Relaxed point defects in Cd2ZnSe3 (Cmc21)

Each is one defect in a periodic cell, named by the atoms that it adds and removes. Nearby atoms may have rearranged, and its site needn't be the most stable one. Unless it was free, the lattice is the bulk crystal's, which may come from another functional.

One Se vacancy (Cd16Se23Zn8, charge +2), relaxed in r2SCAN:
47
Lattice="0 -7.3222 6.8874 0 -7.3222 -6.8874 12.675 0 0" pbc="T T T"
Se 0.019 -8.417 -4.434
Se 10.72 -4.888 -4.279
Se 4.34 -8.675 -4.24
Se 8.33 -8.572 -4.218
Zn 6.378 -9.834 -3.463
Cd 10.571 -9.757 -3.456
Cd 8.451 -6.029 -3.488
Cd 2.061 -9.741 -3.403
Zn 12.171 -6.435 -3.254
Cd 4.809 -6.345 -3.268
Se 6.348 -9.902 -1.007
Se 6.346 -2.597 -0.966
Se 12.647 -6.256 -0.934
Se 4.383 -13.39 -0.8
Se 8.32 -13.37 -0.79
Se 10.665 -9.696 -0.805
Se 8.319 -6.045 -0.836
Cd 2.088 -12.228 -0.677
Se 1.997 -9.653 -0.744
Se 4.339 -6.027 -0.749
Se 1.983 -2.376 -0.742
Se 10.663 -2.376 -0.743
Cd 10.568 -12.214 -0.055
Zn 6.36 -12.135 -0.053
Cd 4.314 -8.581 -0.006
Cd 8.405 -8.555 -0.005
Zn 12.623 -8.531 -0.008
Cd 2.06 -4.913 0.008
Cd 10.541 -4.901 0.022
Zn 6.371 -4.838 -0.002
Cd 4.293 -1.267 0
Cd 8.392 -1.234 0.027
Zn 12.642 -1.188 -0.008
Se 6.359 -12.014 2.418
Se 12.605 -8.415 2.445
Se 6.395 -4.734 2.441
Se 4.399 -8.617 2.643
Se 8.328 -8.624 2.641
Se 2 -4.972 2.684
Se 10.651 -4.943 2.654
Cd 4.36 -6.064 3.399
Zn 12.61 -6.147 3.382
Zn 6.379 -9.808 3.497
Cd 10.554 -9.717 3.53
Cd 8.413 -6.116 3.456
Cd 2.088 -9.139 3.626
Se 12.614 -6.283 5.864

One Se vacancy (Cd16Se23Zn8, charge -2), relaxed in r2SCAN:
47
Lattice="0 -7.3222 6.8874 0 -7.3222 -6.8874 12.675 0 0" pbc="T T T"
Se 8.351 -8.654 -4.252
Se 0.114 -8.141 -4.326
Se 4.331 -8.517 -4.245
Se 10.569 -4.93 -4.221
Cd 3.789 -5.762 -4.073
Zn 6.277 -9.801 -3.504
Cd 8.322 -6.106 -3.459
Cd 2.093 -9.712 -3.394
Cd 10.741 -9.611 -3.447
Zn 0.106 -5.669 -3.291
Se 4.275 -6.027 -1.094
Se 6.35 -2.587 -1.064
Se 6.316 -9.883 -1.029
Se 0.221 -13.487 -0.854
Se 4.488 -13.403 -0.937
Se 0.01 -6.294 -0.852
Se 8.427 -13.339 -0.83
Se 10.694 -9.685 -0.77
Se 8.348 -6.012 -0.785
Se 2.006 -2.388 -0.811
Se 1.982 -9.833 -0.718
Se 10.74 -2.338 -0.732
Zn 6.401 -12.159 -0.056
Zn 6.233 -4.877 -0.149
Cd 10.723 -12.243 0
Cd 8.398 -8.565 -0.024
Cd 4.2 -8.493 -0.027
Cd 2.128 -4.904 0.039
Cd 4.268 -1.252 -0.028
Cd 8.404 -1.246 -0.04
Zn 0.04 -8.551 0.115
Cd 10.647 -4.889 0.077
Zn 0.1 -1.114 0.084
Cd 2.413 -12.271 0.542
Se 6.292 -4.738 2.349
Se 6.333 -12.046 2.405
Se 4.125 -8.803 2.616
Se 0.066 -8.469 2.571
Se 8.296 -8.546 2.645
Se 2.05 -4.944 2.692
Se 10.78 -4.901 2.749
Zn 6.238 -9.759 3.316
Cd 4.302 -6.275 3.329
Cd 8.413 -5.982 3.385
Cd 1.472 -10.77 3.514
Cd 10.57 -9.707 3.456
Zn 0.109 -6.195 3.545

One Se vacancy (Cd16Se23Zn8, charge -1, atomic moments summing to 0.5 μB), relaxed in r2SCAN:
47
Lattice="0 -7.3222 6.8874 0 -7.3222 -6.8874 12.675 0 0" pbc="T T T"
Se 0.115 -8.219 -4.37
Se 4.287 -8.479 -4.269
Se 8.352 -8.625 -4.245
Se 10.642 -4.899 -4.227
Cd 3.857 -5.77 -3.867
Zn 6.27 -9.742 -3.499
Cd 10.713 -9.665 -3.458
Cd 8.362 -6.077 -3.456
Cd 2.106 -9.735 -3.368
Zn 0.06 -5.883 -3.349
Se 4.29 -6.021 -1.055
Se 6.3 -9.87 -1.023
Se 6.341 -2.569 -1.044
Se 0.032 -6.266 -0.9
Se 1.974 -2.44 -0.93
Se 0.214 -13.5 -0.846
Se 4.399 -13.385 -0.825
Se 8.392 -13.317 -0.829
Se 10.698 -9.674 -0.783
Se 8.342 -6 -0.786
Se 1.994 -9.805 -0.698
Se 10.713 -2.333 -0.743
Zn 6.255 -4.848 -0.114
Cd 4.214 -1.297 -0.058
Cd 10.702 -12.233 -0.022
Zn 6.371 -12.144 -0.049
Cd 8.393 -8.557 -0.033
Cd 4.223 -8.488 0.018
Cd 2.133 -4.893 0.049
Zn 0.089 -1.156 0.023
Cd 8.392 -1.216 -0.028
Zn 0.034 -8.534 0.093
Cd 10.643 -4.884 0.051
Cd 2.341 -12.23 0.544
Se 6.319 -12.049 2.416
Se 6.263 -4.708 2.387
Se 0.119 -8.523 2.555
Se 8.295 -8.546 2.639
Se 4.142 -8.771 2.661
Se 2.039 -4.946 2.69
Se 10.788 -4.945 2.725
Cd 1.706 -10.776 3.322
Zn 6.254 -9.762 3.339
Cd 4.277 -6.233 3.408
Cd 8.399 -5.975 3.378
Cd 10.579 -9.665 3.454
Zn 0.123 -6.225 3.541

One interstitial Se atom (Cd16Se25Zn8, charge -2), loosely relaxed in r2SCAN:
49
Lattice="0 -7.3222 6.8874 0 -7.3222 -6.8874 12.675 0 0" pbc="T T T"
Se 12.659 -8.365 -4.562
Se 6.324 -4.745 -4.455
Se 8.175 -8.666 -4.351
Se 4.466 -8.684 -4.347
Se 2.238 -5.238 -4.007
Se 10.403 -5.241 -4.01
Cd 10.524 -9.535 -3.55
Cd 2.114 -9.544 -3.55
Zn 12.658 -6.136 -3.476
Zn 6.325 -9.964 -3.443
Cd 4.472 -6.266 -3.301
Cd 8.177 -6.257 -3.29
Se 12.655 -13.508 -0.971
Se 6.312 -9.947 -0.982
Se 2.088 -9.595 -0.954
Se 12.652 -6.341 -0.994
Se 6.32 -2.588 -1.007
Se 10.541 -9.59 -0.95
Se 1.957 -2.396 -0.921
Se 10.678 -2.392 -0.921
Se 4.261 -13.329 -0.783
Se 8.378 -13.323 -0.794
Se 4.372 -6.028 -0.665
Se 8.266 -6.025 -0.66
Zn 12.656 -1.158 -0.153
Cd 1.991 -4.924 -0.077
Cd 10.643 -4.916 -0.072
Cd 4.207 -1.24 -0.107
Cd 8.428 -1.229 -0.107
Zn 6.319 -12.225 -0.039
Cd 4.27 -8.577 0.035
Cd 8.351 -8.578 0.03
Zn 6.316 -4.793 0.09
Cd 2.002 -12.128 0.174
Cd 10.636 -12.122 0.172
Zn 12.65 -8.641 0.164
Se 12.66 -10.763 1.448
Se 6.322 -4.881 2.537
Se 12.655 -7.841 2.579
Se 2.038 -4.751 2.595
Se 10.606 -4.741 2.598
Se 4.261 -8.669 2.689
Se 8.376 -8.673 2.684
Cd 10.809 -9.801 3.25
Cd 1.827 -9.8 3.251
Zn 6.315 -9.82 3.407
Cd 4.137 -6.122 3.447
Cd 8.51 -6.124 3.439
Zn 12.658 -5.711 3.525

One interstitial Se atom (Cd16Se25Zn8, charge -1, atomic moments summing to 0.7 μB), relaxed in r2SCAN:
49
Lattice="0 -7.3222 6.8874 0 -7.3222 -6.8874 12.675 0 0" pbc="T T T"
Se 12.658 -8.403 -4.546
Se 6.323 -4.753 -4.448
Se 4.445 -8.702 -4.33
Se 8.197 -8.686 -4.337
Se 10.455 -5.24 -4.057
Se 2.197 -5.235 -4.05
Cd 10.528 -9.597 -3.551
Cd 2.109 -9.603 -3.549
Zn 12.663 -6.196 -3.462
Zn 6.327 -9.965 -3.443
Cd 4.451 -6.269 -3.343
Cd 8.199 -6.258 -3.338
Se 12.655 -13.463 -0.96
Se 6.314 -9.938 -0.985
Se 12.657 -6.292 -0.991
Se 6.314 -2.584 -1.012
Se 2.065 -9.598 -0.939
Se 10.563 -9.595 -0.939
Se 1.958 -2.372 -0.876
Se 10.675 -2.374 -0.874
Se 4.272 -13.319 -0.779
Se 8.364 -13.318 -0.79
Se 4.364 -6.026 -0.711
Se 8.278 -6.02 -0.708
Cd 2.027 -4.908 -0.068
Cd 10.618 -4.906 -0.06
Cd 4.226 -1.223 -0.087
Cd 8.403 -1.221 -0.095
Zn 12.652 -1.133 -0.131
Zn 6.319 -12.205 -0.024
Cd 4.274 -8.565 0.014
Cd 8.351 -8.562 0.009
Zn 12.65 -8.558 0.045
Cd 10.602 -12.099 0.147
Zn 6.317 -4.8 0.051
Cd 2.03 -12.102 0.157
Se 12.654 -10.635 1.562
Se 6.324 -4.873 2.503
Se 12.65 -7.929 2.553
Se 2.037 -4.814 2.601
Se 10.608 -4.809 2.607
Se 4.28 -8.663 2.667
Se 8.354 -8.67 2.662
Cd 1.934 -9.813 3.337
Cd 10.698 -9.819 3.337
Zn 6.314 -9.83 3.409
Cd 4.179 -6.128 3.459
Cd 8.468 -6.135 3.45
Zn 12.66 -5.725 3.522

One interstitial Cd atom (Cd17Se24Zn8, charge +2), relaxed in r2SCAN:
49
Lattice="0 -7.3222 6.8874 0 -7.3222 -6.8874 12.675 0 0" pbc="T T T"
Se 0.004 -8.404 -4.368
Se 6.333 -4.715 -4.43
Se 4.325 -8.616 -4.175
Se 8.356 -8.617 -4.179
Se 1.965 -4.89 -4.248
Se 10.701 -4.899 -4.242
Cd 2.065 -9.77 -3.416
Zn 6.341 -9.797 -3.427
Cd 10.617 -9.763 -3.411
Zn 0.001 -6.18 -3.412
Cd 4.344 -6.103 -3.423
Cd 8.319 -6.106 -3.423
Se 6.339 -9.895 -0.977
Se 0 -6.118 -0.975
Se 6.337 -2.63 -0.972
Se 0.001 -13.553 -0.92
Se 4.463 -13.445 -0.813
Se 8.209 -13.447 -0.818
Se 4.325 -6.047 -0.788
Se 8.35 -6.047 -0.788
Se 1.947 -9.732 -0.718
Se 10.731 -9.737 -0.709
Se 1.997 -2.346 -0.702
Se 10.681 -2.348 -0.697
Cd 2.264 -12.379 -0.1
Cd 10.41 -12.39 -0.101
Zn 0.004 -8.299 -0.057
Zn 6.336 -12.11 0.01
Cd 4.274 -8.571 0.011
Cd 8.402 -8.572 0.015
Zn 6.338 -4.873 -0.005
Cd 2.114 -4.873 0.054
Cd 10.562 -4.875 0.059
Cd 4.311 -1.302 0.068
Cd 8.364 -1.304 0.064
Zn 0.002 -1.175 0.064
Cd 12.663 -10.871 1.246
Se 6.338 -4.703 2.445
Se 0.002 -8.399 2.498
Se 4.378 -8.603 2.652
Se 8.306 -8.61 2.655
Se 2.008 -4.975 2.702
Se 10.665 -4.968 2.707
Cd 4.319 -6.079 3.421
Cd 8.356 -6.082 3.418
Zn 6.339 -9.808 3.475
Zn 12.672 -6.042 3.515
Cd 10.51 -9.652 3.588
Cd 2.174 -9.642 3.584

One interstitial Zn atom (Cd16Se24Zn9, charge +2), relaxed in r2SCAN:
49
Lattice="0 -7.3222 6.8874 0 -7.3222 -6.8874 12.675 0 0" pbc="T T T"
Se 12.656 -8.388 -4.466
Se 8.334 -8.752 -4.309
Se 4.35 -8.634 -4.274
Se 1.996 -4.918 -4.303
Se 10.567 -4.905 -4.27
Zn 6.308 -9.857 -3.481
Cd 10.64 -9.774 -3.455
Cd 2.06 -9.748 -3.49
Zn 0.21 -6.256 -3.402
Cd 4.116 -6.195 -3.393
Cd 8.364 -6.374 -3.343
Se 6.329 -9.907 -1.023
Se 0.002 -6.235 -1.01
Se 6.312 -2.587 -1.004
Se 4.323 -13.366 -0.808
Se 8.325 -13.356 -0.816
Se 1.978 -9.682 -0.844
Se 10.668 -9.684 -0.803
Se 4.331 -6.03 -0.802
Se 8.325 -6.005 -0.769
Se 1.981 -2.372 -0.805
Se 10.685 -2.355 -0.753
Cd 2.062 -12.203 -0.086
Zn 6.299 -12.168 -0.116
Cd 10.636 -12.235 -0.112
Cd 4.244 -8.575 -0.059
Zn 0.001 -8.498 -0.063
Cd 8.388 -8.539 -0.088
Cd 8.38 -1.247 -0.069
Cd 2.067 -4.885 -0.003
Cd 10.622 -4.893 -0.04
Zn 6.305 -4.829 -0.043
Zn 0.021 -1.152 -0.036
Cd 4.24 -1.239 -0.031
Zn 8.538 -11.017 2.306
Se 6.371 -12.062 2.411
Se 0.083 -8.363 2.392
Se 6.312 -4.775 2.415
Se 8.347 -8.651 2.634
Se 4.302 -8.584 2.591
Se 10.722 -4.97 2.608
Se 2 -4.943 2.632
Zn 0.036 -6.142 3.417
Cd 4.245 -6.078 3.438
Cd 2.087 -9.734 3.457
Zn 6.186 -9.738 3.477
Cd 8.433 -5.876 3.455
Cd 10.838 -9.611 3.553
Se 0.008 -6.25 5.866

Cd in place of one Se atom (Cd17Se23Zn8, charge +4), relaxed in r2SCAN:
48
Lattice="0 -7.3222 6.8874 0 -7.3222 -6.8874 12.675 0 0" pbc="T T T"
Se 4.407 -8.654 -4.253
Se 12.639 -8.434 -4.322
Se 2.094 -4.874 -4.279
Se 8.434 -8.625 -4.181
Zn 0.103 -6.039 -4.183
Se 10.612 -5 -4.164
Cd 8.024 -6 -3.685
Cd 10.638 -10.121 -3.526
Cd 4.242 -6.183 -3.451
Zn 6.372 -9.832 -3.429
Cd 2.158 -9.719 -3.419
Cd 10.385 -7.342 -2.501
Se 6.332 -9.861 -0.999
Se 0.074 -13.522 -0.94
Se 8.418 -6.137 -0.93
Se 6.414 -2.569 -0.931
Se 4.421 -13.353 -0.823
Se 2.08 -9.612 -0.788
Se 10.698 -9.544 -0.823
Se 4.448 -6.073 -0.815
Se 8.315 -13.263 -0.723
Se 2.016 -2.302 -0.736
Se 10.712 -2.28 -0.724
Cd 10.615 -12.29 -0.052
Cd 2.228 -12.169 -0.075
Zn 6.294 -12.069 -0.022
Zn 6.337 -4.79 -0.008
Cd 4.337 -1.192 -0.008
Cd 8.417 -1.136 0.003
Cd 4.34 -8.549 0.133
Zn 0.042 -1.131 0.056
Cd 8.295 -8.625 0.161
Cd 2.615 -4.602 0.232
Cd 10.147 -4.581 0.219
Zn 0.089 -9.027 0.283
Se 6.105 -11.922 2.413
Se 6.439 -4.723 2.425
Se 0.022 -8.481 2.575
Se 8.354 -8.673 2.742
Se 4.38 -8.552 2.735
Se 10.684 -5.231 2.657
Se 2.028 -4.934 2.724
Cd 4.359 -6.025 3.44
Zn 6.327 -9.759 3.529
Cd 10.605 -9.75 3.543
Cd 2.163 -9.706 3.52
Zn 0.114 -6.206 3.466
Cd 8.323 -6.171 3.539

Cd in place of one Se atom (Cd17Se23Zn8, charge -2), loosely relaxed in r2SCAN:
48
Lattice="0 -7.3222 6.8874 0 -7.3222 -6.8874 12.675 0 0" pbc="T T T"
Se 0.001 -8.453 -4.624
Se 10.622 -4.909 -4.526
Se 1.991 -4.96 -4.357
Se 6.292 -4.738 -4.442
Se 4.331 -8.622 -4.277
Se 8.323 -8.581 -4.228
Zn 12.634 -6.16 -3.673
Zn 6.329 -9.806 -3.478
Cd 2.017 -9.703 -3.499
Cd 4.208 -6.091 -3.468
Cd 8.443 -6.013 -3.461
Cd 10.651 -9.58 -3.343
Cd 12.064 -6.47 -1.29
Se 6.427 -9.929 -1.011
Se 6.292 -2.553 -1.008
Se 12.668 -13.625 -0.909
Se 4.385 -13.495 -0.818
Se 8.331 -13.295 -0.799
Se 2.105 -9.786 -0.84
Se 4.251 -6.023 -0.826
Se 8.206 -5.96 -0.818
Se 10.546 -2.395 -0.8
Se 10.936 -9.304 -0.715
Se 1.91 -2.769 -0.727
Cd 10.632 -11.966 -0.284
Zn 12.665 -1.364 -0.162
Cd 2.136 -12.302 -0.098
Cd 4.347 -8.566 -0.094
Cd 8.494 -8.471 -0.062
Zn 6.223 -4.829 -0.075
Cd 4.083 -1.413 -0.056
Zn 6.313 -12.184 -0.013
Cd 8.367 -1.177 -0.006
Cd 1.704 -5.736 0.118
Zn 0.649 -8.164 0.33
Cd 10.615 -4.93 0.265
Se 6.279 -4.731 2.415
Se 4.289 -8.633 2.603
Se 8.287 -8.601 2.61
Se 12.66 -8.442 2.671
Se 1.956 -4.941 2.705
Se 10.631 -4.852 2.965
Zn 6.291 -9.795 3.408
Cd 4.218 -6.099 3.416
Cd 8.333 -6.082 3.44
Cd 10.519 -9.841 3.453
Cd 2.07 -9.831 3.554
Zn 12.672 -6.142 3.55

Cd in place of one Se atom (Cd17Se23Zn8, charge -4), loosely relaxed in r2SCAN:
48
Lattice="0 -7.3222 6.8874 0 -7.3222 -6.8874 12.675 0 0" pbc="T T T"
Se 0.062 -8.389 -4.52
Se 10.728 -4.98 -4.355
Se 2.131 -4.895 -4.362
Se 6.453 -4.774 -4.37
Se 4.353 -8.596 -4.23
Se 8.345 -8.612 -4.158
Cd 2.043 -9.883 -3.579
Zn 6.331 -9.804 -3.402
Cd 4.316 -6.051 -3.389
Cd 10.715 -9.607 -3.259
Zn 0.209 -6.057 -3.274
Cd 8.638 -6.096 -3.191
Cd 11.231 -6.907 -1.388
Se 6.245 -2.57 -1.009
Se 2.143 -9.764 -0.913
Se 6.463 -9.84 -0.938
Se 4.423 -13.361 -0.811
Se 8.192 -13.423 -0.848
Se 4.031 -5.967 -0.766
Se 10.566 -2.15 -0.838
Se 2.022 -2.606 -0.717
Se 10.794 -9.881 -0.627
Se 8.195 -5.845 -0.606
Cd 1.029 -5.621 -0.64
Cd 10.523 -12.423 -0.116
Cd 2.126 -12.237 -0.103
Cd 4.327 -8.502 -0.087
Cd 8.676 -8.399 -0.094
Zn 6.074 -4.862 -0.055
Zn 0.077 -1.29 -0.093
Zn 0.428 -8.169 0.042
Cd 4.15 -1.237 -0.012
Zn 6.365 -12.084 0.054
Cd 8.282 -1.257 0.09
Cd 11.187 -4.593 0.185
Se 1.93 -5.042 2.433
Se 0.024 -8.45 2.538
Se 6.242 -4.703 2.46
Se 4.349 -8.606 2.608
Se 8.335 -8.605 2.596
Se 10.658 -4.878 2.86
Zn 6.34 -9.804 3.396
Cd 10.589 -9.82 3.405
Zn 0.024 -6.173 3.449
Cd 4.136 -6.053 3.419
Cd 8.357 -6.064 3.355
Cd 2.094 -9.749 3.557
Se 0.068 -6.313 5.906

Cd in place of one Se atom (Cd17Se23Zn8, charge +1, atomic moments summing to 0.5 μB), relaxed in r2SCAN:
48
Lattice="0 -7.3222 6.8874 0 -7.3222 -6.8874 12.675 0 0" pbc="T T T"
Se 0.014 -8.38 -4.428
Se 10.699 -4.9 -4.284
Se 4.336 -8.611 -4.245
Se 8.34 -8.591 -4.247
Cd 1.902 -4.948 -4.207
Zn 6.361 -9.798 -3.462
Cd 8.422 -6.058 -3.485
Cd 2.068 -9.774 -3.448
Cd 10.591 -9.752 -3.443
Cd 4.566 -6.182 -3.347
Zn 12.291 -6.339 -3.248
Se 6.34 -9.895 -1.008
Se 6.343 -2.586 -1.008
Se 4.416 -13.371 -0.889
Se 12.638 -6.26 -0.898
Se 8.346 -13.354 -0.801
Se 1.987 -9.717 -0.811
Se 10.672 -9.689 -0.792
Se 4.336 -6.03 -0.763
Se 8.323 -6.037 -0.835
Se 10.677 -2.371 -0.769
Se 1.997 -2.319 -0.66
Cd 2.135 -12.294 -0.09
Zn 6.355 -12.152 -0.069
Cd 10.628 -12.235 -0.084
Zn 0.003 -8.55 -0.006
Cd 4.25 -8.597 -0.037
Cd 8.399 -8.558 -0.011
Cd 2.061 -4.876 -0.03
Cd 10.544 -4.886 0.032
Zn 6.363 -4.822 -0.032
Cd 4.323 -1.204 -0.014
Cd 8.399 -1.233 -0.014
Zn 12.629 -1.122 -0.019
Se 6.358 -12.017 2.408
Se 6.362 -4.708 2.419
Se 0.007 -8.442 2.451
Se 4.339 -8.633 2.62
Se 8.331 -8.6 2.64
Se 1.998 -4.97 2.62
Se 10.682 -4.951 2.663
Zn 6.346 -9.777 3.436
Zn 12.673 -6.164 3.383
Cd 4.307 -6.076 3.356
Cd 8.399 -6.073 3.437
Cd 10.586 -9.702 3.484
Cd 2.089 -9.545 3.624
Se 0 -6.252 5.833

Cd in place of one Se atom (Cd17Se23Zn8, charge +3, atomic moments summing to 0.5 μB), relaxed in r2SCAN:
48
Lattice="0 -7.3222 6.8874 0 -7.3222 -6.8874 12.675 0 0" pbc="T T T"
Se -0.001 -8.461 -4.417
Se 10.622 -4.952 -4.271
Se 4.366 -8.648 -4.249
Se 8.347 -8.643 -4.234
Se 2.048 -4.923 -4.245
Zn 0.038 -6.104 -4.024
Cd 8.255 -6.097 -3.603
Zn 6.343 -9.842 -3.474
Cd 10.576 -9.845 -3.53
Cd 4.284 -6.145 -3.483
Cd 2.125 -9.745 -3.439
Cd 11.017 -6.923 -1.768
Se 0.039 -13.538 -0.987
Se 6.31 -9.904 -1.021
Se 6.376 -2.589 -0.964
Se 8.379 -6.104 -0.875
Se 4.386 -13.347 -0.791
Se 8.303 -13.321 -0.771
Se 2.042 -9.662 -0.794
Se 10.658 -9.586 -0.818
Se 4.421 -6.086 -0.828
Se 2.018 -2.313 -0.785
Se 10.703 -2.307 -0.786
Cd 10.587 -12.285 -0.098
Cd 2.153 -12.219 -0.037
Zn 6.317 -12.108 -0.002
Zn 6.333 -4.805 -0.012
Cd 4.331 -1.2 -0.005
Cd 8.398 -1.194 -0.003
Zn 0.029 -1.143 -0.009
Cd 4.316 -8.576 0.09
Cd 8.269 -8.621 0.106
Cd 2.566 -4.621 0.202
Cd 10.271 -4.623 0.216
Zn 0.051 -9.037 0.27
Se 6.265 -12.015 2.442
Se 6.36 -4.752 2.422
Se 0.006 -8.434 2.546
Se 4.369 -8.607 2.701
Se 8.327 -8.641 2.702
Se 2.024 -4.962 2.701
Se 10.661 -5.047 2.721
Zn 0.042 -6.149 3.43
Zn 6.332 -9.814 3.486
Cd 2.128 -9.732 3.469
Cd 10.58 -9.745 3.47
Cd 4.324 -6.091 3.468
Cd 8.329 -6.131 3.485

Cd in place of one Se atom (Cd17Se23Zn8, charge -1, atomic moments summing to 0.5 μB), relaxed in r2SCAN:
48
Lattice="0 -7.3222 6.8874 0 -7.3222 -6.8874 12.675 0 0" pbc="T T T"
Se 12.664 -8.418 -4.562
Se 10.552 -4.871 -4.499
Se 6.277 -4.745 -4.444
Se 4.337 -8.622 -4.266
Se 1.965 -4.957 -4.304
Se 8.319 -8.601 -4.23
Zn 12.543 -6.086 -3.751
Zn 6.322 -9.82 -3.475
Cd 2.035 -9.694 -3.484
Cd 4.206 -6.101 -3.455
Cd 8.393 -6.046 -3.467
Cd 10.628 -9.665 -3.394
Cd 12.114 -6.494 -1.299
Se 6.424 -9.944 -1.011
Se 6.308 -2.56 -1.005
Se 12.656 -13.589 -0.928
Se 4.369 -13.495 -0.789
Se 8.347 -13.29 -0.83
Se 2.119 -9.78 -0.82
Se 10.941 -9.346 -0.769
Se 4.271 -6.039 -0.81
Se 8.201 -6.011 -0.818
Se 10.581 -2.325 -0.802
Se 1.903 -2.753 -0.685
Cd 10.622 -11.973 -0.248
Cd 2.128 -12.295 -0.055
Cd 4.371 -8.578 -0.058
Cd 8.504 -8.542 -0.061
Zn 6.233 -4.82 -0.05
Zn 0.03 -1.301 -0.116
Zn 6.317 -12.198 -0.018
Cd 4.101 -1.42 -0.042
Cd 8.354 -1.164 0
Cd 10.485 -4.836 0.083
Cd 1.755 -5.731 0.164
Zn 0.665 -8.192 0.344
Se 6.28 -4.744 2.424
Se 4.291 -8.637 2.63
Se 8.285 -8.602 2.605
Se 0.007 -8.449 2.673
Se 1.977 -4.931 2.727
Se 10.661 -4.905 2.774
Zn 6.297 -9.804 3.411
Cd 4.23 -6.109 3.447
Cd 8.359 -6.075 3.407
Cd 10.52 -9.787 3.45
Zn 0.014 -6.143 3.522
Cd 2.086 -9.823 3.597

Zn in place of one Se atom (Cd16Se23Zn9, charge +2), relaxed in r2SCAN:
48
Lattice="0 -7.3222 6.8874 0 -7.3222 -6.8874 12.675 0 0" pbc="T T T"
Se 0.024 -8.421 -4.429
Se 4.341 -8.588 -4.229
Se 8.345 -8.598 -4.233
Se 10.683 -4.894 -4.25
Zn 6.361 -9.787 -3.452
Cd 10.586 -9.773 -3.451
Cd 8.411 -6.076 -3.46
Cd 2.097 -9.697 -3.393
Cd 4.479 -6.123 -3.396
Zn 12.283 -6.363 -3.326
Zn 1.947 -5.004 -2.895
Se 6.344 -9.889 -1.001
Se 6.345 -2.574 -0.987
Se 0.04 -6.222 -0.936
Se 4.391 -13.396 -0.767
Se 8.325 -13.336 -0.8
Se 10.672 -9.671 -0.8
Se 8.316 -6.032 -0.812
Se 10.655 -2.365 -0.759
Se 2.009 -9.655 -0.734
Se 4.314 -6.001 -0.75
Se 1.977 -2.417 -0.739
Cd 2.094 -12.236 -0.646
Cd 10.57 -12.191 -0.028
Zn 6.36 -12.12 -0.033
Cd 4.319 -8.564 0
Cd 8.399 -8.549 0.006
Zn 12.645 -8.537 0.005
Cd 10.547 -4.881 0.01
Zn 6.37 -4.798 -0.004
Cd 4.284 -1.281 0.007
Cd 8.386 -1.204 0.01
Zn 12.64 -1.201 -0.008
Cd 2.105 -4.889 0.239
Se 6.359 -12.026 2.433
Se 6.351 -4.704 2.445
Se 0.003 -8.453 2.46
Se 4.373 -8.641 2.648
Se 8.329 -8.59 2.649
Se 10.694 -4.967 2.646
Se 2.008 -4.974 2.846
Zn 12.618 -6.21 3.442
Cd 4.379 -6.116 3.445
Cd 8.407 -6.062 3.436
Zn 6.379 -9.802 3.459
Cd 10.565 -9.693 3.501
Cd 2.111 -9.59 3.494
Se 12.61 -6.285 5.913

Zn in place of one Se atom (Cd16Se23Zn9, charge +4), relaxed in r2SCAN:
48
Lattice="0 -7.3222 6.8874 0 -7.3222 -6.8874 12.675 0 0" pbc="T T T"
Se 0.125 -8.422 -4.436
Se 4.447 -8.606 -4.251
Se 2.082 -4.903 -4.262
Se 10.717 -4.875 -4.282
Se 8.464 -8.605 -4.22
Zn 0.068 -6.086 -4.093
Cd 8.355 -5.877 -3.752
Cd 10.851 -9.92 -3.614
Zn 6.387 -9.803 -3.472
Cd 4.293 -6.124 -3.466
Cd 2.221 -9.72 -3.442
Zn 9.199 -8.09 -2.01
Se 0.06 -13.524 -0.999
Se 6.366 -9.846 -0.998
Se 8.371 -6.133 -0.891
Se 6.408 -2.613 -0.882
Se 4.397 -13.317 -0.798
Se 2.043 -9.63 -0.814
Se 10.64 -9.609 -0.823
Se 4.38 -6.084 -0.819
Se 2.078 -2.278 -0.835
Se 10.801 -2.341 -0.757
Se 8.303 -13.284 -0.7
Cd 8.497 -1.185 -0.207
Cd 10.617 -12.299 -0.071
Cd 2.164 -12.182 -0.049
Zn 6.289 -12.074 0.003
Zn 6.255 -4.842 0.022
Cd 4.355 -1.162 -0.002
Zn 0.124 -1.12 -0.001
Cd 4.297 -8.563 0.103
Zn 0.045 -8.923 0.183
Cd 10.241 -4.661 0.179
Cd 2.566 -4.564 0.206
Cd 8.137 -8.656 0.479
Se 6.246 -11.959 2.446
Se 6.414 -4.716 2.442
Se 0.078 -8.388 2.48
Se 4.425 -8.564 2.709
Se 10.707 -5.094 2.676
Se 2.065 -4.926 2.703
Se 8.382 -8.613 2.977
Cd 2.175 -9.716 3.421
Zn 0.11 -6.143 3.431
Cd 10.733 -9.708 3.487
Cd 4.357 -6.051 3.47
Zn 6.313 -9.806 3.575
Cd 8.373 -6.031 3.56

Zn in place of one Se atom (Cd16Se23Zn9, charge -2), relaxed in r2SCAN:
48
Lattice="0 -7.3222 6.8874 0 -7.3222 -6.8874 12.675 0 0" pbc="T T T"
Se 0.011 -8.434 -4.602
Se 10.655 -4.915 -4.451
Se 6.292 -4.737 -4.442
Se 4.329 -8.622 -4.271
Se 1.968 -4.979 -4.318
Se 8.327 -8.584 -4.231
Zn 6.33 -9.804 -3.48
Cd 2.016 -9.729 -3.5
Zn 12.641 -6.194 -3.497
Cd 4.209 -6.087 -3.455
Cd 8.441 -6.017 -3.465
Cd 10.662 -9.621 -3.387
Zn 12.124 -6.491 -1.247
Se 6.425 -9.922 -1.008
Se 6.293 -2.543 -1.002
Se 12.651 -13.602 -0.933
Se 4.378 -13.484 -0.812
Se 8.368 -13.269 -0.792
Se 2.101 -9.794 -0.836
Se 10.934 -9.27 -0.756
Se 4.231 -6.017 -0.808
Se 8.186 -5.959 -0.824
Se 10.556 -2.411 -0.788
Se 1.892 -2.746 -0.727
Cd 10.665 -11.93 -0.197
Cd 2.121 -12.306 -0.061
Cd 4.338 -8.565 -0.087
Cd 8.488 -8.46 -0.056
Zn 6.212 -4.819 -0.057
Cd 4.077 -1.408 -0.053
Zn 12.651 -1.337 -0.143
Zn 6.323 -12.183 -0.017
Cd 8.382 -1.169 -0.01
Cd 1.644 -5.755 0.069
Cd 10.658 -5.014 0.121
Zn 0.555 -8.177 0.244
Se 6.282 -4.738 2.43
Se 4.291 -8.636 2.608
Se 8.294 -8.591 2.617
Se 12.67 -8.436 2.631
Se 1.954 -4.958 2.664
Se 10.641 -4.864 2.847
Zn 6.298 -9.793 3.412
Cd 4.209 -6.1 3.418
Cd 8.367 -6.06 3.442
Cd 2.063 -9.832 3.547
Cd 10.535 -9.814 3.463
Zn 12.657 -6.135 3.519
